Relaxed structures from a DFT study of O on C's site next to a vacancy of C in C (Fd-3m)

They can include metastable forms, forms that only their symmetry keeps from distorting, and reference structures, such as a clean host or a free molecule. Many lattices were held, and may come from another functional. Learned potentials proposed many of the starting structures, and made any amorphous part.

A supercell with the defect (214 C and 1 O atoms, charge +2), relaxed in r2SCAN:
215
Lattice="0 0 10.6793 0 -10.6793 0 10.6793 0 0" pbc="T T T"
C 0.445 -10.231 0.444
C 4.005 -10.236 0.445
C 7.566 -10.236 0.446
C 2.229 -8.455 0.449
C 5.795 -8.465 0.445
C 9.348 -8.45 0.448
C 4.053 -6.722 0.442
C 7.567 -6.675 0.445
C 5.785 -4.899 0.449
C 9.342 -4.892 0.442
C 0.447 -3.116 0.433
C 7.562 -3.115 0.444
C 2.222 -1.333 0.442
C 5.781 -1.338 0.448
C 9.34 -1.331 0.441
C 0.466 -6.643 0.451
C 3.973 -3.135 0.451
C 3.118 -9.349 1.338
C 6.68 -9.349 1.338
C 10.239 -9.34 1.333
C 1.353 -7.554 1.327
C 4.912 -7.582 1.346
C 8.457 -7.564 1.335
C 6.679 -5.787 1.338
C 10.234 -5.779 1.33
C 4.884 -4.023 1.327
C 8.452 -4.004 1.334
C 3.11 -2.224 1.33
C 6.67 -2.229 1.333
C 10.221 -2.211 1.339
C 1.334 -0.442 1.334
C 4.894 -0.448 1.335
C 8.453 -0.444 1.335
O 3.193 -5.862 1.41
C 1.257 -3.926 1.365
C 2.225 -10.236 2.225
C 5.787 -10.239 2.226
C 9.346 -10.233 2.225
C 0.449 -8.45 2.228
C 4.011 -8.467 2.23
C 7.569 -8.457 2.226
C 5.798 -6.68 2.23
C 9.348 -6.673 2.223
C 0.467 -4.9 2.192
C 7.567 -4.895 2.225
C 2.231 -3.136 2.192
C 5.781 -3.119 2.228
C 9.344 -3.114 2.221
C 0.444 -1.334 2.221
C 4.003 -1.338 2.223
C 7.563 -1.337 2.225
C 2.222 -6.722 2.272
C 4.052 -4.892 2.272
C 4.9 -9.351 3.12
C 1.337 -9.346 3.116
C 8.457 -9.345 3.116
C 3.127 -7.581 3.131
C 6.682 -7.569 3.12
C 10.238 -7.562 3.113
C 1.353 -5.777 3.103
C 4.911 -5.797 3.131
C 8.457 -5.785 3.114
C 3.107 -4.023 3.103
C 6.676 -4.007 3.116
C 10.231 -3.996 3.114
C 1.326 -2.222 3.114
C 4.893 -2.228 3.113
C 8.452 -2.224 3.115
C 3.115 -0.448 3.114
C 6.675 -0.448 3.116
C 10.233 -0.443 3.115
C 0.445 -10.235 4.004
C 4.006 -10.239 4.007
C 7.566 -10.236 4.005
C 2.225 -8.465 4.015
C 5.789 -8.459 4.009
C 9.347 -8.455 4.005
C 0.449 -6.678 4
C 4.011 -6.68 4.017
C 7.569 -6.676 4.007
C 2.229 -4.899 4.005
C 5.795 -4.895 4.015
C 9.348 -4.897 4
C 0.446 -3.116 3.999
C 4.008 -3.119 4
C 7.565 -3.115 4.004
C 2.227 -1.338 4
C 5.785 -1.337 4.005
C 9.344 -1.335 4.003
C 3.118 -9.349 4.9
C 6.677 -9.347 4.897
C 10.235 -9.344 4.894
C 1.337 -7.566 4.896
C 4.899 -7.569 4.902
C 8.457 -7.566 4.895
C 3.117 -5.787 4.899
C 6.679 -5.788 4.9
C 10.238 -5.782 4.89
C 1.335 -4.005 4.891
C 4.896 -4.007 4.896
C 8.455 -4.004 4.893
C 3.113 -2.229 4.89
C 6.674 -2.226 4.894
C 10.233 -2.223 4.894
C 1.334 -0.446 4.893
C 4.896 -0.447 4.895
C 8.455 -0.445 4.894
C 2.225 -10.236 5.785
C 5.785 -10.236 5.786
C 9.345 -10.234 5.784
C 0.445 -8.454 5.785
C 4.006 -8.457 5.789
C 7.566 -8.455 5.786
C 2.225 -6.675 5.787
C 5.787 -6.676 5.789
C 9.346 -6.675 5.782
C 0.445 -4.894 5.782
C 4.005 -4.895 5.787
C 7.566 -4.895 5.785
C 2.224 -3.115 5.782
C 5.785 -3.115 5.785
C 9.344 -3.114 5.782
C 0.444 -1.334 5.782
C 4.005 -1.337 5.782
C 7.564 -1.335 5.784
C 1.334 -9.343 6.675
C 4.896 -9.345 6.677
C 8.454 -9.345 6.674
C 3.115 -7.563 6.678
C 6.675 -7.565 6.677
C 10.233 -7.565 6.672
C 1.334 -5.783 6.672
C 4.894 -5.785 6.678
C 8.453 -5.785 6.673
C 3.114 -4.004 6.672
C 6.673 -4.004 6.675
C 10.233 -4.003 6.671
C 1.333 -2.223 6.671
C 4.895 -2.223 6.672
C 8.453 -2.224 6.673
C 3.115 -0.443 6.673
C 6.675 -0.445 6.674
C 10.233 -0.444 6.673
C 0.444 -10.232 7.563
C 4.005 -10.232 7.566
C 7.564 -10.234 7.564
C 2.227 -8.45 7.568
C 5.785 -8.455 7.566
C 9.344 -8.453 7.564
C 0.444 -6.672 7.564
C 4.002 -6.672 7.569
C 7.563 -6.675 7.566
C 2.222 -4.892 7.564
C 5.781 -4.897 7.568
C 9.341 -4.891 7.56
C 0.442 -3.112 7.561
C 4.002 -3.113 7.564
C 7.562 -3.114 7.563
C 2.221 -1.331 7.56
C 5.783 -1.335 7.564
C 9.343 -1.333 7.562
C 10.22 -5.789 8.44
C 1.332 -4.002 8.446
C 3.119 -2.21 8.44
C 3.113 -9.34 8.459
C 6.674 -9.344 8.455
C 10.232 -9.344 8.452
C 1.325 -7.565 8.451
C 4.893 -7.562 8.458
C 8.452 -7.565 8.453
C 3.108 -5.778 8.456
C 6.67 -5.782 8.459
C 4.895 -3.995 8.451
C 8.451 -4.003 8.453
C 6.674 -2.223 8.452
C 10.232 -2.222 8.452
C 1.333 -0.441 8.453
C 4.895 -0.442 8.453
C 8.453 -0.444 8.453
C 2.224 -10.231 9.344
C 5.784 -10.235 9.344
C 9.344 -10.232 9.343
C 0.446 -8.45 9.345
C 4.008 -8.45 9.348
C 7.565 -8.454 9.344
C 5.78 -6.678 9.348
C 9.343 -6.671 9.343
C 0.447 -4.884 9.348
C 7.562 -4.894 9.344
C 2.214 -3.116 9.347
C 5.78 -3.116 9.345
C 9.34 -3.112 9.341
C 0.442 -1.331 9.341
C 4.001 -1.334 9.343
C 7.562 -1.334 9.343
C 2.229 -6.643 9.368
C 3.973 -4.898 9.368
C 1.335 -9.341 10.235
C 4.896 -9.346 10.237
C 8.455 -9.343 10.232
C 6.676 -7.566 10.237
C 10.23 -7.566 10.224
C 1.252 -5.821 10.156
C 8.452 -5.783 10.234
C 6.672 -4.005 10.235
C 10.224 -4.002 10.231
C 3.151 -3.921 10.157
C 1.332 -2.215 10.231
C 4.896 -2.22 10.224
C 8.45 -2.223 10.233
C 3.114 -0.442 10.234
C 6.673 -0.445 10.232
C 10.233 -0.441 10.233
C 3.107 -7.553 10.253
C 4.883 -5.777 10.253
